Relaxed structures from a DFT study of Al(CH3CH(CH2)CH3)2 adsorbed on Al-terminated θ-CuAl2(001)

They can include metastable forms and reference structures, such as a clean host or a free molecule. Learned potentials proposed many of the starting structures, and made any amorphous part.

A slab (Al65C8Cu24H18), relaxed in rev-vdW-DF2 with the first 48 atoms held:
115
Lattice="12.0884 0 0 0 12.0884 0 0 0 25" pbc="T T F"
Al 3.979 0.957 6
Al 10.023 0.957 6
Al 0.957 2.065 6
Al 7.001 2.065 6
Al 5.088 3.979 6
Al 11.132 3.979 6
Al 2.065 5.088 6
Al 8.11 5.088 6
Al 3.979 7.001 6
Al 10.023 7.001 6
Al 0.957 8.11 6
Al 7.001 8.11 6
Al 5.088 10.023 6
Al 11.132 10.023 6
Al 2.065 11.132 6
Al 8.11 11.132 6
Cu 0 0 7.218
Cu 6.044 0 7.218
Cu 3.022 3.022 7.218
Cu 9.066 3.022 7.218
Cu 0 6.044 7.218
Cu 6.044 6.044 7.218
Cu 3.022 9.066 7.218
Cu 9.066 9.066 7.218
Al 2.065 0.957 8.435
Al 8.11 0.957 8.435
Al 5.088 2.065 8.435
Al 11.132 2.065 8.435
Al 0.957 3.979 8.435
Al 7.001 3.979 8.435
Al 3.979 5.088 8.435
Al 10.023 5.088 8.435
Al 2.065 7.001 8.435
Al 8.11 7.001 8.435
Al 5.088 8.11 8.435
Al 11.132 8.11 8.435
Al 0.957 10.023 8.435
Al 7.001 10.023 8.435
Al 3.979 11.132 8.435
Al 10.023 11.132 8.435
Cu 0 0 9.653
Cu 6.044 0 9.653
Cu 3.022 3.022 9.653
Cu 9.066 3.022 9.653
Cu 0 6.044 9.653
Cu 6.044 6.044 9.653
Cu 3.022 9.066 9.653
Cu 9.066 9.066 9.653
Al 3.971 0.95 10.818
Al 10.016 0.952 10.828
Al 0.949 2.074 10.816
Al 7.004 2.089 10.8
Al 5.128 3.985 10.844
Al 11.142 3.968 10.815
Al 2.063 5.109 10.78
Al 3.966 7.009 10.816
Al 9.986 6.965 10.772
Al 0.935 8.118 10.803
Al 5.106 10.013 10.799
Al 11.135 10.011 10.825
Al 2.072 11.144 10.825
Al 8.121 11.155 10.795
Al 8.079 5.07 10.861
Al 7.004 8.104 10.856
Cu 6.034 0.028 12.097
Cu 3.045 3.011 12.117
Cu 9.099 3.011 12.12
Cu 12.062 6.028 12.099
Cu 3.002 9.075 12.122
Cu 9.05 9.076 12.124
Cu 12.083 12.076 12.136
Cu 6.028 6.071 12.204
Al 5.205 2.159 13.045
Al 3.799 5.179 13.007
Al 9.949 5.15 13.047
Al 2.102 0.923 13.111
Al 8.088 0.973 13.127
Al 11.213 2.108 13.104
Al 0.968 3.976 13.109
Al 1.987 7.039 13.133
Al 11.111 8.084 13.097
Al 5.109 8.246 13.094
Al 0.881 9.951 13.091
Al 6.986 10.088 13.095
Al 3.963 11.155 13.106
Al 9.947 11.196 13.089
Al 8.172 7.063 13.248
Al 7.173 3.956 13.335
Al 6.266 5.982 14.765
H 8.158 8.248 15.102
H 3.788 4.178 15.291
C 7.77 7.297 15.534
H 9.602 6.176 15.688
H 4.153 6.679 16.008
C 4.857 5.845 16.188
H 6.977 7.706 16.196
H 5.851 3.251 16.345
C 4.075 4.526 16.311
C 8.887 6.66 16.385
H 10.086 8.486 16.479
H 2.124 5.46 16.595
H 7.86 4.763 16.763
C 4.931 3.418 16.927
H 4.38 2.465 16.968
C 2.769 4.713 17.087
H 2.205 3.769 17.159
H 5.348 6.068 17.154
C 9.659 7.732 17.161
C 8.363 5.571 17.32
H 10.487 7.287 17.735
H 9.188 5.116 17.889
H 8.996 8.256 17.87
H 5.223 3.686 17.957
H 7.641 5.984 18.045
H 2.974 5.068 18.11

A slab (Al65C8Cu24H18), relaxed in rev-vdW-DF2 with the first 48 atoms held:
115
Lattice="12.0884 0 0 0 12.0884 0 0 0 25" pbc="T T F"
Al 3.979 0.957 6
Al 10.023 0.957 6
Al 0.957 2.065 6
Al 7.001 2.065 6
Al 5.088 3.979 6
Al 11.132 3.979 6
Al 2.065 5.088 6
Al 8.11 5.088 6
Al 3.979 7.001 6
Al 10.023 7.001 6
Al 0.957 8.11 6
Al 7.001 8.11 6
Al 5.088 10.023 6
Al 11.132 10.023 6
Al 2.065 11.132 6
Al 8.11 11.132 6
Cu 0 0 7.218
Cu 6.044 0 7.218
Cu 3.022 3.022 7.218
Cu 9.066 3.022 7.218
Cu 0 6.044 7.218
Cu 6.044 6.044 7.218
Cu 3.022 9.066 7.218
Cu 9.066 9.066 7.218
Al 2.065 0.957 8.435
Al 8.11 0.957 8.435
Al 5.088 2.065 8.435
Al 11.132 2.065 8.435
Al 0.957 3.979 8.435
Al 7.001 3.979 8.435
Al 3.979 5.088 8.435
Al 10.023 5.088 8.435
Al 2.065 7.001 8.435
Al 8.11 7.001 8.435
Al 5.088 8.11 8.435
Al 11.132 8.11 8.435
Al 0.957 10.023 8.435
Al 7.001 10.023 8.435
Al 3.979 11.132 8.435
Al 10.023 11.132 8.435
Cu 0 0 9.653
Cu 6.044 0 9.653
Cu 3.022 3.022 9.653
Cu 9.066 3.022 9.653
Cu 0 6.044 9.653
Cu 6.044 6.044 9.653
Cu 3.022 9.066 9.653
Cu 9.066 9.066 9.653
Al 9.989 0.92 10.808
Al 3.964 0.955 10.818
Al 0.944 2.078 10.813
Al 6.986 2.074 10.81
Al 5.101 3.971 10.811
Al 11.144 3.966 10.813
Al 2.097 5.12 10.811
Al 8.127 5.09 10.815
Al 4.002 7.024 10.836
Al 10.021 6.986 10.818
Al 0.951 8.124 10.81
Al 11.141 10.007 10.808
Al 2.07 11.149 10.817
Al 8.08 11.102 10.845
Al 6.98 8.133 10.872
Al 5.113 10.004 10.874
Cu 6.024 0 12.123
Cu 3.025 3.046 12.124
Cu 9.064 3 12.124
Cu 0.023 6.048 12.125
Cu 6.069 6.044 12.118
Cu 9.061 9.043 12.121
Cu 3.03 9.093 12.12
Cu 12.067 12.084 12.124
Al 8.124 0.926 13.109
Al 2.046 0.977 13.127
Al 5.108 2.102 13.113
Al 11.159 2.091 13.096
Al 0.927 3.95 13.095
Al 6.98 3.946 13.113
Al 3.97 5.13 13.111
Al 10.042 5.071 13.125
Al 8.195 6.912 13.083
Al 2.107 6.997 13.111
Al 11.169 8.133 13.111
Al 0.925 10 13.112
Al 9.997 11.136 13.112
Al 3.896 11.226 13.087
Al 5 8.01 13.253
Al 7.203 10.234 13.353
H 9.202 8.518 15.43
H 2.955 9.414 15.415
Al 6.087 9.065 15.461
H 7.356 6.851 15.945
H 4.675 11.174 16.014
C 7.389 7.861 16.402
C 4.71 10.15 16.436
H 9.725 6.346 16.538
C 8.848 8.346 16.47
C 3.287 9.558 16.465
H 3.925 7.467 16.615
H 2.268 11.483 16.624
H 8.357 10.465 16.723
C 9.773 7.296 17.095
H 10.823 7.636 17.1
H 2.251 7.753 17.145
C 3.266 8.183 17.137
H 1.261 10.092 17.106
C 2.284 10.505 17.131
C 8.962 9.681 17.209
H 10.004 10.037 17.241
H 7.005 7.722 17.434
H 5.072 10.276 17.477
H 9.479 7.09 18.137
H 3.61 8.256 18.182
H 8.608 9.579 18.249
H 2.554 10.679 18.186

A slab (Al65C8Cu24H18), relaxed in rev-vdW-DF2 with the first 48 atoms held:
115
Lattice="12.0884 0 0 0 12.0884 0 0 0 25" pbc="T T F"
Al 3.979 0.957 6
Al 10.023 0.957 6
Al 0.957 2.065 6
Al 7.001 2.065 6
Al 5.088 3.979 6
Al 11.132 3.979 6
Al 2.065 5.088 6
Al 8.11 5.088 6
Al 3.979 7.001 6
Al 10.023 7.001 6
Al 0.957 8.11 6
Al 7.001 8.11 6
Al 5.088 10.023 6
Al 11.132 10.023 6
Al 2.065 11.132 6
Al 8.11 11.132 6
Cu 0 0 7.218
Cu 6.044 0 7.218
Cu 3.022 3.022 7.218
Cu 9.066 3.022 7.218
Cu 0 6.044 7.218
Cu 6.044 6.044 7.218
Cu 3.022 9.066 7.218
Cu 9.066 9.066 7.218
Al 2.065 0.957 8.435
Al 8.11 0.957 8.435
Al 5.088 2.065 8.435
Al 11.132 2.065 8.435
Al 0.957 3.979 8.435
Al 7.001 3.979 8.435
Al 3.979 5.088 8.435
Al 10.023 5.088 8.435
Al 2.065 7.001 8.435
Al 8.11 7.001 8.435
Al 5.088 8.11 8.435
Al 11.132 8.11 8.435
Al 0.957 10.023 8.435
Al 7.001 10.023 8.435
Al 3.979 11.132 8.435
Al 10.023 11.132 8.435
Cu 0 0 9.653
Cu 6.044 0 9.653
Cu 3.022 3.022 9.653
Cu 9.066 3.022 9.653
Cu 0 6.044 9.653
Cu 6.044 6.044 9.653
Cu 3.022 9.066 9.653
Cu 9.066 9.066 9.653
Al 3.972 0.941 10.816
Al 10.057 0.99 10.849
Al 6.99 2.083 10.805
Al 5.091 3.965 10.811
Al 8.111 5.103 10.812
Al 3.937 6.963 10.807
Al 10.006 6.996 10.816
Al 0.939 8.123 10.803
Al 6.989 8.122 10.814
Al 5.1 10.011 10.813
Al 11.147 10.024 10.814
Al 2.079 11.136 10.816
Al 8.147 11.169 10.808
Al 0.934 2.089 10.88
Al 11.156 3.955 10.87
Al 2.025 5.052 10.851
Cu 0.022 0.015 12.135
Cu 6.066 0.003 12.12
Cu 3.009 3.003 12.133
Cu 9.068 3.043 12.116
Cu 6.019 6.041 12.123
Cu 12.059 6.04 12.118
Cu 3.021 9.043 12.119
Cu 9.073 9.089 12.127
Al 2.151 0.877 13.096
Al 8.135 0.955 13.112
Al 5.125 2.089 13.103
Al 6.971 3.959 13.113
Al 3.937 5.113 13.1
Al 9.938 5.158 13.082
Al 2.057 6.985 13.115
Al 8.101 7.005 13.113
Al 5.117 8.139 13.092
Al 11.17 8.159 13.096
Al 0.953 10.004 13.124
Al 6.973 9.995 13.093
Al 3.99 11.118 13.117
Al 10.006 11.174 13.11
Al 10.977 1.917 13.332
Al 1.155 4.187 13.373
H 1.972 1.257 15.313
H 11.151 6.496 15.377
Al 11.845 3.309 15.456
H 9.529 4.582 15.682
H 2.938 3.474 15.983
H 4.113 2.144 16.175
C 10.503 4.612 16.21
C 2.024 1.535 16.404
C 10.946 6.075 16.387
H 8.92 6.885 16.421
C 3.156 2.55 16.543
H 0.983 5.637 16.687
C 0.671 2.137 16.795
H 3.307 11.895 16.802
H 12.038 1.327 17.016
C 9.845 6.931 17.018
H 1.562 11.572 16.988
C 2.35 0.237 17.144
H 10.148 7.988 17.097
H 10.281 4.186 17.212
C 0.161 6.182 17.183
H 0.477 7.231 17.294
H 3.293 2.822 17.603
H 0.779 2.706 17.739
H 9.606 6.569 18.032
H 2.428 0.425 18.227
H 0.035 5.758 18.193

A slab (Al65C8Cu24H18), relaxed in rev-vdW-DF2 with the first 48 atoms held:
115
Lattice="12.0884 0 0 0 12.0884 0 0 0 25" pbc="T T F"
Al 3.979 0.957 6
Al 10.023 0.957 6
Al 0.957 2.065 6
Al 7.001 2.065 6
Al 5.088 3.979 6
Al 11.132 3.979 6
Al 2.065 5.088 6
Al 8.11 5.088 6
Al 3.979 7.001 6
Al 10.023 7.001 6
Al 0.957 8.11 6
Al 7.001 8.11 6
Al 5.088 10.023 6
Al 11.132 10.023 6
Al 2.065 11.132 6
Al 8.11 11.132 6
Cu 0 0 7.218
Cu 6.044 0 7.218
Cu 3.022 3.022 7.218
Cu 9.066 3.022 7.218
Cu 0 6.044 7.218
Cu 6.044 6.044 7.218
Cu 3.022 9.066 7.218
Cu 9.066 9.066 7.218
Al 2.065 0.957 8.435
Al 8.11 0.957 8.435
Al 5.088 2.065 8.435
Al 11.132 2.065 8.435
Al 0.957 3.979 8.435
Al 7.001 3.979 8.435
Al 3.979 5.088 8.435
Al 10.023 5.088 8.435
Al 2.065 7.001 8.435
Al 8.11 7.001 8.435
Al 5.088 8.11 8.435
Al 11.132 8.11 8.435
Al 0.957 10.023 8.435
Al 7.001 10.023 8.435
Al 3.979 11.132 8.435
Al 10.023 11.132 8.435
Cu 0 0 9.653
Cu 6.044 0 9.653
Cu 3.022 3.022 9.653
Cu 9.066 3.022 9.653
Cu 0 6.044 9.653
Cu 6.044 6.044 9.653
Cu 3.022 9.066 9.653
Cu 9.066 9.066 9.653
Al 3.966 0.95 10.825
Al 10.002 0.958 10.78
Al 0.949 2.072 10.816
Al 6.992 2.087 10.803
Al 5.099 3.976 10.825
Al 11.142 3.968 10.815
Al 2.07 5.094 10.828
Al 8.145 5.124 10.772
Al 3.955 6.989 10.794
Al 0.933 8.107 10.799
Al 5.098 10.005 10.799
Al 11.125 9.982 10.844
Al 2.071 11.139 10.819
Al 8.101 11.144 10.816
Al 10.04 7.031 10.86
Al 7.007 8.107 10.857
Cu 6.036 0.02 12.122
Cu 3.034 3.027 12.136
Cu 9.082 3.048 12.1
Cu 0.012 6.01 12.119
Cu 6.034 6.061 12.123
Cu 2.993 9.077 12.097
Cu 0.011 12.065 12.117
Cu 9.04 9.082 12.205
Al 9.961 5.16 13.047
Al 0.861 9.902 13.044
Al 9.932 11.31 13.009
Al 2.1 0.919 13.111
Al 8.071 1.035 13.134
Al 5.158 2.141 13.091
Al 11.134 2.052 13.11
Al 0.913 3.896 13.104
Al 7.026 3.999 13.096
Al 3.915 5.163 13.089
Al 2.049 7.022 13.127
Al 5.022 8.127 13.093
Al 6.866 10.004 13.096
Al 3.956 11.147 13.106
Al 8.049 6.937 13.248
Al 11.153 7.933 13.334
Al 9.13 8.84 14.766
H 6.842 6.977 15.092
H 10.979 11.278 15.296
C 7.799 7.345 15.528
H 8.883 5.492 15.683
H 8.47 10.962 16.016
H 7.402 8.144 16.191
C 9.292 10.242 16.193
H 11.864 9.194 16.349
C 10.626 10.996 16.316
C 8.412 6.216 16.379
H 6.561 5.055 16.468
H 9.733 0.878 16.604
H 10.328 7.205 16.761
C 11.716 10.118 16.931
H 0.592 10.649 16.97
C 10.466 0.217 17.093
H 11.422 0.761 17.166
C 7.322 5.465 17.152
H 9.06 9.752 17.158
C 9.509 6.718 17.317
H 7.749 4.627 17.725
H 9.946 5.885 17.887
H 6.812 6.137 17.861
H 9.109 7.448 18.041
H 11.444 9.832 17.961
H 10.108 0.017 18.117

A slab (Al65C8Cu24H18), relaxed in rev-vdW-DF2 with the first 48 atoms held:
115
Lattice="12.0884 0 0 0 12.0884 0 0 0 25" pbc="T T F"
Al 3.979 0.957 6
Al 10.023 0.957 6
Al 0.957 2.065 6
Al 7.001 2.065 6
Al 5.088 3.979 6
Al 11.132 3.979 6
Al 2.065 5.088 6
Al 8.11 5.088 6
Al 3.979 7.001 6
Al 10.023 7.001 6
Al 0.957 8.11 6
Al 7.001 8.11 6
Al 5.088 10.023 6
Al 11.132 10.023 6
Al 2.065 11.132 6
Al 8.11 11.132 6
Cu 0 0 7.218
Cu 6.044 0 7.218
Cu 3.022 3.022 7.218
Cu 9.066 3.022 7.218
Cu 0 6.044 7.218
Cu 6.044 6.044 7.218
Cu 3.022 9.066 7.218
Cu 9.066 9.066 7.218
Al 2.065 0.957 8.435
Al 8.11 0.957 8.435
Al 5.088 2.065 8.435
Al 11.132 2.065 8.435
Al 0.957 3.979 8.435
Al 7.001 3.979 8.435
Al 3.979 5.088 8.435
Al 10.023 5.088 8.435
Al 2.065 7.001 8.435
Al 8.11 7.001 8.435
Al 5.088 8.11 8.435
Al 11.132 8.11 8.435
Al 0.957 10.023 8.435
Al 7.001 10.023 8.435
Al 3.979 11.132 8.435
Al 10.023 11.132 8.435
Cu 0 0 9.653
Cu 6.044 0 9.653
Cu 3.022 3.022 9.653
Cu 9.066 3.022 9.653
Cu 0 6.044 9.653
Cu 6.044 6.044 9.653
Cu 3.022 9.066 9.653
Cu 9.066 9.066 9.653
Al 3.961 0.93 10.795
Al 10.014 0.948 10.819
Al 0.945 2.074 10.823
Al 6.984 2.064 10.778
Al 5.08 3.966 10.819
Al 11.137 3.973 10.823
Al 2.073 5.107 10.8
Al 8.103 5.124 10.838
Al 9.995 7.001 10.803
Al 0.933 8.121 10.794
Al 7.013 8.086 10.848
Al 5.119 9.99 10.774
Al 11.134 10.016 10.828
Al 2.072 11.132 10.827
Al 8.121 11.141 10.813
Al 3.981 7.005 10.862
Cu 3.016 3.002 12.12
Cu 9.087 3.039 12.121
Cu 12.049 6.032 12.1
Cu 3.014 9.05 12.124
Cu 9.074 9.086 12.123
Cu 0.007 12.08 12.137
Cu 6.055 12.064 12.098
Cu 6.01 6.031 12.186
Al 6.936 3.808 13.012
Al 6.944 9.957 13.038
Al 2.127 0.889 13.096
Al 8.102 0.971 13.116
Al 5.066 2.004 13.1
Al 11.184 2.108 13.103
Al 0.945 3.973 13.113
Al 3.827 5.109 13.098
Al 9.916 5.206 13.057
Al 1.984 6.995 13.1
Al 11.123 8.098 13.12
Al 0.9 9.953 13.094
Al 3.993 11.12 13.093
Al 9.967 11.21 13.099
Al 8.09 7.148 13.321
Al 5.034 8.188 13.252
Al 5.983 6.191 14.721
H 3.824 8.178 15.134
C 4.796 7.801 15.522
H 5.029 3.24 15.582
H 5.932 9.633 15.618
H 7.287 4.346 15.914
C 6.335 4.85 16.173
H 4.428 7.021 16.221
H 3.488 5.035 16.284
C 5.476 8.921 16.336
C 5.276 3.788 16.516
H 3.657 10.122 16.502
H 7.382 7.887 16.638
C 3.975 4.398 17.042
H 6.739 2.277 17.102
H 6.564 5.442 17.081
C 6.601 8.397 17.227
C 4.439 9.699 17.153
H 3.254 3.613 17.317
C 5.834 2.759 17.504
H 5.095 1.97 17.72
H 4.909 10.53 17.702
H 7.084 9.224 17.77
H 4.161 5.012 17.94
H 3.945 9.041 17.888
H 6.215 7.683 17.973
H 6.105 3.24 18.458
